Relaxed surfaces of Y2Ni12As7 (P-6)

Miller indices refer to the conventional cell with roughly a = 9.4 Å, c = 3.8 Å. A slab's termination, or an adsorbate's site, needn't be the most stable one. Unless it was free, the lattice is the bulk crystal's, which may come from another functional.

A (10-10) slab (14 As, 24 Ni and 4 Y atoms), relaxed in RPBE with the first 21 atoms held:
42
Lattice="3.878 0 0 0 9.4474 0 0 0 30.325" pbc="T T F"
As 0 1.536 6.335
Ni 1.939 3.328 6.82
As 0 4.671 6.802
Ni 1.939 5.877 7.05
Ni 0 8.815 7.259
Ni 1.939 0.957 7.739
As 1.939 7.96 8.192
Ni 0 2.771 8.388
Ni 0 6.495 8.515
Ni 1.939 4.598 9.375
As 1.939 2.272 9.765
Y 0 0 10.077
Ni 1.939 6.962 10.437
As 0 5.538 10.658
Ni 0 3.201 10.927
Ni 1.939 1.555 12.049
As 1.939 8.555 12.207
Ni 0 7.11 12.423
Y 1.939 4.724 12.804
Ni 0 0.111 13.243
As 0 2.458 13.172
As 0 6.171 14.582
Ni 1.939 8.029 14.606
Ni 1.939 1.538 14.785
Ni 0 3.855 15.075
As 0 0.007 15.536
Ni 1.939 5.646 15.913
As 1.939 3.333 16.439
Ni 0 7.4 16.576
Ni 0 1.932 16.796
Ni 1.939 9.348 17.273
As 1.939 6.994 17.964
Y 0 4.731 18.304
Ni 1.939 2.289 18.636
As 0 0.768 18.817
Ni 0 7.839 19.123
Ni 1.939 6.329 20.296
Ni 0 2.447 20.403
As 1.939 3.734 20.648
Y 1.939 9.387 20.795
Ni 0 4.91 21.155
As 0 7.241 21.448

A (10-10) slab (14 As, 24 Ni and 4 Y atoms), relaxed in RPBE with the first 21 atoms held:
42
Lattice="3.878 0 0 0 9.4474 0 0 0 30.325" pbc="T T F"
As 0 7.245 6.377
Ni 0 4.914 6.681
Y 1.939 9.391 7.043
As 1.939 3.737 7.191
Ni 0 2.452 7.435
Ni 1.939 6.334 7.532
Ni 0 7.841 8.704
As 0 0.772 9.022
Ni 1.939 2.286 9.204
Y 0 4.728 9.532
As 1.939 6.999 9.861
Ni 1.939 9.349 10.581
Ni 0 1.926 11.054
Ni 0 7.411 11.246
As 1.939 3.325 11.404
Ni 1.939 5.654 11.899
As 0 0 12.294
Ni 0 3.86 12.764
Ni 1.939 1.532 13.065
As 0 6.175 13.243
Ni 1.939 8.013 13.235
Ni 0 0.09 14.587
As 0 2.445 14.637
Y 1.939 4.708 15.028
Ni 0 7.083 15.442
As 1.939 8.532 15.623
Ni 1.939 1.527 15.769
Ni 0 3.161 16.867
As 0 5.499 17.194
Ni 1.939 7.006 17.445
Y 0 9.437 17.744
As 1.939 2.262 18.048
Ni 1.939 4.592 18.444
Ni 0 6.506 19.316
Ni 0 2.78 19.422
As 1.939 7.971 19.664
Ni 1.939 0.965 20.084
Ni 0 8.831 20.575
Ni 1.939 5.872 20.771
Ni 1.939 3.327 21
As 0 4.671 21.021
As 0 1.556 21.486

A (10-10) slab with H added as an adsorbate (28 As, 1 H, 48 Ni and 8 Y atoms), relaxed in RPBE with the first 42 atoms held:
85
Lattice="7.7561 0 0 0 9.4474 0 0 0 30.325" pbc="T T F"
As 0 1.536 6.335
As 3.878 1.536 6.335
Ni 1.939 3.328 6.82
Ni 5.817 3.328 6.82
As 0 4.671 6.802
As 3.878 4.671 6.802
Ni 1.939 5.877 7.05
Ni 5.817 5.877 7.05
Ni 0 8.815 7.259
Ni 3.878 8.815 7.259
Ni 1.939 0.957 7.739
Ni 5.817 0.957 7.739
As 1.939 7.96 8.192
As 5.817 7.96 8.192
Ni 0 2.771 8.388
Ni 3.878 2.771 8.388
Ni 0 6.495 8.515
Ni 3.878 6.495 8.515
Ni 1.939 4.598 9.375
Ni 5.817 4.598 9.375
As 1.939 2.272 9.765
As 5.817 2.272 9.765
Y 0 0 10.077
Y 3.878 0 10.077
Ni 1.939 6.962 10.437
Ni 5.817 6.962 10.437
As 0 5.538 10.658
As 3.878 5.538 10.658
Ni 0 3.201 10.927
Ni 3.878 3.201 10.927
Ni 1.939 1.555 12.049
Ni 5.817 1.555 12.049
As 1.939 8.555 12.207
As 5.817 8.555 12.207
Ni 0 7.11 12.423
Ni 3.878 7.11 12.423
Y 1.939 4.724 12.804
Y 5.817 4.724 12.804
Ni 0 0.111 13.243
Ni 3.878 0.111 13.243
As 0 2.458 13.172
As 3.878 2.458 13.172
As 0.001 6.172 14.583
As 3.879 6.167 14.585
Ni 1.944 8.019 14.604
Ni 5.813 8.018 14.604
Ni 1.95 1.537 14.783
Ni 5.806 1.537 14.782
Ni 3.88 3.846 15.081
Ni 0.002 3.86 15.067
As 0 0.001 15.528
As 3.879 0.013 15.538
Ni 1.94 5.647 15.923
Ni 5.819 5.647 15.922
As 1.941 3.332 16.444
As 5.82 3.332 16.444
Ni 0.003 7.404 16.582
Ni 3.881 7.408 16.576
Ni 0.003 1.939 16.759
Ni 3.881 1.926 16.823
Ni 1.937 9.34 17.262
Ni 5.822 9.34 17.263
As 1.941 6.996 17.966
As 5.821 6.995 17.966
Y 0.003 4.709 18.337
Y 3.881 4.734 18.295
Ni 1.917 2.28 18.657
Ni 5.845 2.28 18.657
As 0.003 0.791 18.759
As 3.88 0.757 18.848
Ni 3.882 7.836 19.12
Ni 0.003 7.892 19.117
Ni 1.942 6.323 20.29
Ni 5.82 6.323 20.29
Ni 3.881 2.467 20.391
Ni 0.003 2.326 20.564
As 1.937 3.755 20.611
As 5.825 3.755 20.611
Y 1.895 9.425 20.844
Y 5.867 9.425 20.844
Ni 3.881 4.92 21.15
Ni 0.003 4.896 21.175
As 0.003 7.219 21.416
As 3.881 7.26 21.439
H 0.003 1.135 21.688

A (10-10) slab with S added as an adsorbate (28 As, 48 Ni, 1 S and 8 Y atoms), relaxed in RPBE with the first 42 atoms held:
85
Lattice="7.7561 0 0 0 9.4474 0 0 0 30.325" pbc="T T F"
As 0 1.536 6.335
As 3.878 1.536 6.335
Ni 1.939 3.328 6.82
Ni 5.817 3.328 6.82
As 0 4.671 6.802
As 3.878 4.671 6.802
Ni 1.939 5.877 7.05
Ni 5.817 5.877 7.05
Ni 0 8.815 7.259
Ni 3.878 8.815 7.259
Ni 1.939 0.957 7.739
Ni 5.817 0.957 7.739
As 1.939 7.96 8.192
As 5.817 7.96 8.192
Ni 0 2.771 8.388
Ni 3.878 2.771 8.388
Ni 0 6.495 8.515
Ni 3.878 6.495 8.515
Ni 1.939 4.598 9.375
Ni 5.817 4.598 9.375
As 1.939 2.272 9.765
As 5.817 2.272 9.765
Y 0 0 10.077
Y 3.878 0 10.077
Ni 1.939 6.962 10.437
Ni 5.817 6.962 10.437
As 0 5.538 10.658
As 3.878 5.538 10.658
Ni 0 3.201 10.927
Ni 3.878 3.201 10.927
Ni 1.939 1.555 12.049
Ni 5.817 1.555 12.049
As 1.939 8.555 12.207
As 5.817 8.555 12.207
Ni 0 7.11 12.423
Ni 3.878 7.11 12.423
Y 1.939 4.724 12.804
Y 5.817 4.724 12.804
Ni 0 0.111 13.243
Ni 3.878 0.111 13.243
As 0 2.458 13.172
As 3.878 2.458 13.172
As 0 6.17 14.585
As 3.878 6.168 14.585
Ni 1.941 8.027 14.604
Ni 5.815 8.027 14.604
Ni 1.947 1.544 14.78
Ni 5.81 1.544 14.78
Ni 3.878 3.844 15.083
Ni 0 3.854 15.07
As 0 0.011 15.53
As 3.878 0.024 15.539
Ni 1.939 5.651 15.92
Ni 5.817 5.651 15.92
As 1.938 3.33 16.444
As 5.818 3.33 16.444
Ni 0 7.411 16.581
Ni 3.878 7.416 16.572
Ni 0 1.935 16.789
Ni 3.878 1.927 16.842
Ni 1.932 9.35 17.244
Ni 5.824 9.35 17.244
As 1.934 7.017 17.96
As 5.822 7.017 17.96
Y 0 4.728 18.313
Y 3.878 4.749 18.262
Ni 1.918 2.265 18.661
Ni 5.838 2.265 18.661
As 0 0.796 18.809
As 3.878 0.751 18.871
Ni 3.878 7.843 19.118
Ni 0 7.909 19.135
Ni 1.948 6.337 20.275
Ni 5.808 6.337 20.275
Ni 3.878 2.487 20.375
Ni 0 2.397 20.554
As 1.946 3.795 20.559
As 5.81 3.795 20.559
Y 1.874 0.023 20.996
Y 5.882 0.023 20.996
Ni 0 4.897 21.126
Ni 3.878 4.941 21.143
As 0 7.165 21.405
As 3.878 7.269 21.435
S 0 1.147 22.47

A (10-10) slab (14 As, 24 Ni and 4 Y atoms), relaxed in r2SCAN with the first 16 atoms held:
42
Lattice="3.8101 0 0 0 9.2894 0 0 0 30.0693" pbc="T T F"
Ni 0 3.159 12.082
Ni 1.905 1.519 13.191
As 1.905 8.406 13.356
Ni 0 6.993 13.576
Y 1.905 4.645 13.936
As 0 2.412 14.285
Ni 0 0.106 14.374
As 0 6.063 15.695
Ni 1.905 7.874 15.702
Ni 1.905 1.501 15.849
Ni 0 3.782 16.15
As 0 0 16.618
Ni 1.905 5.562 17.015
As 1.905 3.266 17.484
Ni 0 7.294 17.648
Ni 0 1.89 17.831
As 0 1.557 7.584
Ni 1.905 3.304 8.062
As 0 4.63 8.057
Ni 1.905 5.805 8.301
Ni 0 8.713 8.466
Ni 1.905 0.98 8.951
As 1.905 7.875 9.364
Ni 0 2.764 9.598
Ni 0 6.439 9.716
Ni 1.905 4.558 10.575
As 1.905 2.263 10.951
Y 0 0.019 11.262
Ni 1.905 6.924 11.545
As 0 5.462 11.809
Ni 1.905 9.203 18.319
As 1.905 6.892 19.008
Y 0 4.651 19.327
Ni 1.905 2.255 19.647
As 0 0.766 19.838
Ni 0 7.73 20.141
Ni 1.905 6.223 21.289
Ni 0 2.417 21.385
As 1.905 3.673 21.636
Y 1.905 9.272 21.834
Ni 0 4.835 22.122
As 0 7.125 22.414

A (12-31) slab (35 As, 60 Ni and 10 Y atoms), relaxed in r2SCAN with the first 33 atoms held:
105
Lattice="10.0405 0 0 1.4056 11.9326 0 0 0 26.3691" pbc="T T F"
Ni 4.963 0.698 11.172
As 9.907 0.571 11.265
Ni 8.72 2.623 11.349
Ni 2.049 4.511 11.331
As 2.851 2.097 11.409
As 7.935 10.53 11.372
As 2.159 7.124 11.589
As 4.163 10.282 12.403
Ni 9.6 4.836 12.514
As 8.518 6.95 12.595
Ni 6.35 2.842 12.722
As 5.15 4.898 12.793
Ni 0.818 2.385 12.911
Y 5.703 7.811 12.993
Ni 2.949 0.615 13.092
Ni 6.385 10.843 13.14
Ni 2.133 11.336 13.067
Ni 8.626 9.254 13.19
Ni 2.726 8.664 13.301
Y 7.872 0.289 13.389
Ni 3.154 6.048 13.373
Ni 3.518 3.302 13.548
As 8.461 3.174 13.641
As 5.083 1.201 13.749
Ni 7.274 5.226 13.726
Ni 10.644 7.114 13.708
As 1.406 4.701 13.785
As 10.753 9.727 13.966
As 1.312 0.953 14.78
Ni 8.154 7.439 14.891
As 7.072 9.553 14.971
Ni 4.904 5.445 15.098
As 3.705 7.502 15.17
As 7.131 5.047 7.552
As 1.418 1.796 7.848
As 9.338 11.762 7.865
Y 8.64 2.625 8.21
Ni 3.763 11.712 8.172
Ni 10.416 9.783 8.274
Ni 1.425 4.035 8.532
Ni 9.233 5.598 8.486
Ni 7.267 7.194 8.487
Ni 5.216 5.884 8.602
Ni 4.818 9.38 8.607
Ni 6.064 0.972 8.669
Ni 5.766 3.444 8.656
Y 2.134 6.893 8.709
As 2.605 9.817 8.667
As 5.847 11.423 8.809
Ni 0.037 0.054 8.918
As 9.346 7.914 8.866
As 3.61 4.381 8.999
Ni 7.967 10.178 9.014
Ni 3.536 1.828 9.121
As 5.569 7.712 9.971
Ni 0.982 2.175 10.145
As 9.98 4.337 10.227
Ni 7.869 0.198 10.296
As 6.618 2.26 10.46
Y 7.161 5.213 10.622
Ni 3.512 8.78 10.688
Ni 5.791 10.068 10.736
Ni 3.534 11.778 10.7
Ni 10.053 6.692 10.791
Ni 7.83 8.23 10.767
Ni 4.14 6.026 10.894
Ni 4.575 3.48 10.964
Y 10.72 9.598 11
Ni 9.368 4.839 15.322
Y 4.27 10.425 15.376
Ni 3.515 1.492 15.521
Ni 9.328 2.005 15.46
Ni 1.508 3.215 15.473
Ni 7.122 11.844 15.572
Ni 1.75 8.678 15.712
Ni 11.36 11.253 15.685
Y 6.424 2.889 15.766
Ni 2.107 5.951 15.86
As 6.998 5.795 16.018
Ni 9.225 9.629 15.977
As 10.04 7.195 16.074
Ni 5.778 7.873 16.133
As 3.64 3.804 16.151
As 7.927 0.342 16.357
As 9.977 3.562 17.303
Ni 6.893 9.968 17.343
As 4.179 0.217 17.472
Ni 7.982 7.435 17.503
Ni 3.465 8.023 17.503
Y 1.385 1.105 17.709
Ni 7.853 4.539 17.689
As 2.272 10.124 17.652
Ni 2.132 4.193 17.798
Ni 10.107 5.8 17.8
Ni 6.302 0.81 17.938
Ni 8.409 2.045 17.876
Ni 4.368 2.501 17.881
Ni 10.782 8.335 17.998
Ni 10.24 10.992 17.988
Ni 4.5 10.272 18.087
Y 4.986 5.488 18.166
As 2.179 6.38 18.516
As 5.639 8.298 18.472
As 8.783 9.363 18.522
As 6.462 3.002 18.826

A (21-31) slab (35 As, 60 Ni and 10 Y atoms), relaxed in r2SCAN with the first 36 atoms held:
105
Lattice="10.0405 0 0 -1.4056 11.9326 0 0 0 26.992" pbc="T T F"
Ni 0.798 1.881 11.411
Ni 5.645 4.652 11.536
Y 7.189 9.329 11.582
As 8.728 2.828 11.659
As 7.283 6.363 11.72
Ni 3.631 2.747 11.795
As 3.511 5.358 12.06
Ni 2.549 0.218 12.169
Ni 5.061 7.148 12.212
Ni 0.126 9.714 12.403
Ni -0.727 7.12 12.709
Ni 4.266 9.657 13.001
As 5.82 11.458 13.137
Ni 5.099 0.648 13.2
As 5.743 3.11 13.166
Ni 7.776 4.632 13.316
Ni 7.589 1.856 13.416
As 2.139 10.472 13.402
As 1.998 2.139 13.453
Y 2.169 7.521 13.562
Ni -0.126 3.099 13.695
Ni 2.244 4.485 13.788
Ni 7.091 7.255 13.913
Y 0 0 13.958
As 0.134 5.431 14.036
As 8.729 8.966 14.096
Ni 5.077 5.35 14.171
As 4.957 7.962 14.437
Ni 3.995 2.821 14.546
Ni 6.506 9.751 14.589
Ni 2.977 0.385 14.78
Ni 0.719 9.724 15.086
Ni 7.118 0.328 15.378
As 8.671 2.128 15.514
As 7.189 5.713 15.543
Ni 6.545 3.252 15.576
Ni 7.441 4.108 7.88
Ni 6.376 1.888 8.261
As 3.009 6.352 8.267
As 1.646 10.235 8.396
Ni 1.37 4.694 8.517
As 9.227 5.376 8.475
As 7.75 8.764 8.591
Ni 3.212 8.669 8.79
Y 9.2 2.272 8.891
Ni 0.899 7.117 8.872
Ni 3.509 11.493 8.906
As 7.269 0.03 9.018
Y 5.775 6.699 9.148
Ni 5.594 9.663 9.064
Ni 4.14 2.098 9.253
As 5.729 3.778 9.304
Ni 7.821 10.943 9.297
As 1.962 2.691 9.482
Ni 2.35 0.176 9.608
Ni -0.2 9.525 9.598
Ni 3.546 4.547 9.789
Ni 8.691 7.118 10.038
Ni 7.892 4.555 10.33
Ni 2.851 6.976 10.604
As 4.326 8.853 10.784
As 4.369 0.614 10.889
Ni 2.266 10.079 10.92
Ni 6.343 2.117 11.011
As 0.711 7.916 11.033
As -0.815 11.452 11.023
Y 0.696 4.919 11.14
Ni 4.826 11.256 11.064
Ni 8.476 0.511 11.244
Ni 9.199 7.098 15.433
As 4.984 1.172 15.831
Ni 9.075 4.425 15.79
As 3.466 4.747 15.817
Y 3.661 10.162 15.94
Ni 1.298 5.7 16.134
Ni 3.704 7.062 16.187
Ni 6.377 7.836 16.336
Y 1.479 2.619 16.384
As 1.585 8.03 16.517
As 0.137 11.544 16.474
Ni 8.685 9.405 16.599
As 6.591 10.543 16.744
Ni 9.406 0.514 16.907
Ni 5.431 5.433 17.008
Ni 4.444 3.035 17.254
Ni 3.619 0.445 17.548
Ni 7.898 5.724 17.72
Ni 8.64 2.962 17.797
Ni -0.219 7.323 17.818
Ni 1.093 9.964 17.902
As 0.041 4.915 18.037
As 6.505 3.761 18.133
Ni 3.154 8.481 18.171
Y 6.553 0.83 18.3
As 5.126 7.331 18.404
Ni 7.407 8.117 18.428
Ni 5.329 9.703 18.401
Ni 1.349 0.515 18.594
Y 2.892 5.355 18.555
Ni 7.694 10.806 18.737
As 3.192 10.663 18.906
As 3.012 2.267 18.993
Ni 0.82 2.946 18.998
As -0.769 9.204 19.068
As 9.294 1.208 19.256

A (11-20) slab (21 As, 36 Ni and 6 Y atoms), relaxed in r2SCAN with the first 26 atoms held:
63
Lattice="3.8101 0 0 0 16.0898 0 0 0 29.34" pbc="T T F"
Ni 0 11.165 12.295
Y 1.905 2.682 12.401
Y 0 8.045 12.401
As 0 13.408 12.401
Ni 1.905 15.092 12.486
Ni 0 4.895 13.263
As 1.905 10.146 13.284
As 1.905 6.229 13.779
Ni 1.905 12.492 13.816
Ni 0 0.827 13.886
Ni 0 14.438 14.396
As 0 3.031 14.633
Ni 0 10.367 14.697
Ni 1.905 8.392 14.837
As 1.905 15.804 14.784
Ni 0 6.576 15.155
Ni 1.905 1.936 15.526
Ni 1.905 4.595 15.544
As 0 12.485 15.627
Ni 1.905 13.806 16.128
As 0 8.619 16.231
Ni 0 3.12 16.939
Y 0 0 17.045
As 0 5.363 17.045
Y 1.905 10.727 17.045
Ni 1.905 7.048 17.131
As 0 5.597 7.262
Y 0 0.147 7.995
Ni 0 3.507 8.093
Ni 1.905 6.481 8.078
As 1.905 2.219 8.372
Ni 0 13.055 8.947
As 1.905 14.3 8.891
Ni 1.905 4.344 9.489
Ni 0 6.281 9.641
Ni 0 8.83 9.611
As 0 11.065 9.93
Ni 1.905 0.391 10.147
Ni 0 2.236 10.102
As 1.905 7.694 10.062
Ni 0 14.724 10.573
Ni 1.905 12.654 10.835
Ni 1.905 9.972 10.894
As 0 4.398 10.959
Ni 1.905 5.827 11.503
As 0 0.585 11.635
As 1.905 2.129 17.937
Ni 0 12.918 17.91
Ni 1.905 4.489 18.197
As 1.905 14.334 18.414
Ni 0 8.813 18.521
Ni 0 6.283 19.08
Ni 0 2.247 19.346
Ni 1.905 0.35 19.51
As 1.905 7.652 19.491
As 0 11.064 19.476
Ni 1.905 12.358 19.499
Ni 0 14.7 19.663
Ni 1.905 9.886 19.803
Ni 1.905 5.557 20.452
As 0 4.466 20.769
As 0 0.481 20.947
Y 1.905 2.564 21.407
